Relaxed structures: I41md NbAs(001) on Fd-3m MgCu2(100)

2 cells of NbAs(001) on 1 of MgCu2(100), with [110] along [011]; the film is strained by +0.5% and +0.5% in the plane and −0.3% along its normal. The learned potential PET-MAD placed the film on the substrate, for up to three pairs of terminations. DFT then relaxed up to 6 Å on each side of the interface, with the rest of the substrate held and the rest of the film rigid, and the same atoms of each slab alone.

The interface (8 As, 14 Cu, 7 Mg and 8 Nb atoms), relaxed in r2SCAN+rVV10:
37
Lattice="4.9071 0 0 0 4.9071 0 0 0 35.84" pbc="T T F"
Cu 4.903 1.273 6.878
Cu 4.906 3.638 6.878
Mg 2.447 2.456 7.545
Cu 1.227 0 8.487
Cu 3.673 0 8.481
Mg 4.904 2.452 9.348
Cu 2.452 1.229 10.183
Cu 2.453 3.679 10.184
Mg 4.906 4.905 11.062
Cu 1.227 2.454 11.9
Cu 3.68 2.454 11.9
Mg 2.453 0.001 12.758
Cu 0.002 1.222 13.631
Cu 4.904 3.686 13.631
Mg 2.453 2.454 14.5
Cu 3.644 0.006 15.337
Cu 1.26 4.903 15.338
Mg 4.907 2.457 16.188
Cu 2.448 1.273 17.164
Cu 2.457 3.639 17.169
Mg 4.905 0.005 17.668
Nb 4.903 2.461 19.349
Nb 2.45 0.008 19.49
As 4.903 0.007 20.338
As 2.45 2.462 20.285
Nb 3.67 1.236 22.284
Nb 1.231 3.687 22.284
As 1.22 1.236 23.24
As 3.68 3.688 23.24
Nb 4.903 0.009 25.191
Nb 2.45 2.462 25.191
As 2.45 0.007 26.157
As 4.903 2.46 26.157
Nb 1.223 1.233 28.155
Nb 3.676 3.687 28.155
As 3.675 1.232 29.07
As 1.221 3.686 29.07

The strained slab of I41md NbAs(001) alone (8 As and 8 Nb atoms), relaxed in r2SCAN+rVV10:
16
Lattice="4.9071 0 0 0 4.9071 0 0 0 22.4" pbc="T T F"
Nb 2.387 0.075 6.312
Nb 0.059 2.405 6.312
As 2.5 2.516 7.09
As 4.853 4.871 7.09
Nb 3.676 1.24 9.073
Nb 1.223 3.694 9.072
As 1.223 1.24 10.031
As 3.676 3.693 10.04
Nb 4.903 0.013 11.99
Nb 2.45 2.467 11.99
As 2.45 0.012 12.956
As 4.903 2.465 12.956
Nb 1.223 1.238 14.954
Nb 3.676 3.692 14.954
As 3.675 1.237 15.869
As 1.221 3.69 15.869

The interface (8 As, 14 Cu, 7 Mg and 8 Nb atoms), relaxed in r2SCAN+rVV10:
37
Lattice="4.9071 0 0 0 4.9071 0 0 0 35.84" pbc="T T F"
Mg 2.453 4.9 6.72
Cu 0.003 1.243 7.483
Cu 0.002 3.662 7.482
Mg 2.45 2.449 8.357
Cu 1.223 4.904 9.194
Cu 3.679 4.904 9.186
Mg 4.905 2.452 10.065
Cu 2.455 1.221 10.916
Cu 2.454 3.681 10.915
Mg 4.905 4.906 11.78
Cu 1.227 2.454 12.622
Cu 3.68 2.454 12.622
Mg 2.455 0.006 13.518
Cu 0.021 1.236 14.348
Cu 0.007 3.675 14.344
Mg 2.473 2.472 15.252
Cu 3.709 0.012 16.032
Cu 1.192 4.885 16.072
Mg 0.046 2.451 17.324
Cu 2.452 1.239 17.63
Cu 2.513 3.748 17.722
Nb 0.342 4.843 19.468
Nb 2.849 2.354 19.776
As 0.388 2.388 20.482
As 2.801 4.81 20.481
Nb 1.592 1.138 22.474
Nb 4.041 3.591 22.468
As 4.046 1.137 23.424
As 1.589 3.593 23.426
Nb 0.365 2.364 25.378
Nb 2.819 4.818 25.378
As 2.818 2.362 26.344
As 0.365 4.816 26.344
Nb 4.045 1.135 28.342
Nb 1.592 3.589 28.342
As 1.59 1.134 29.257
As 4.044 3.587 29.257
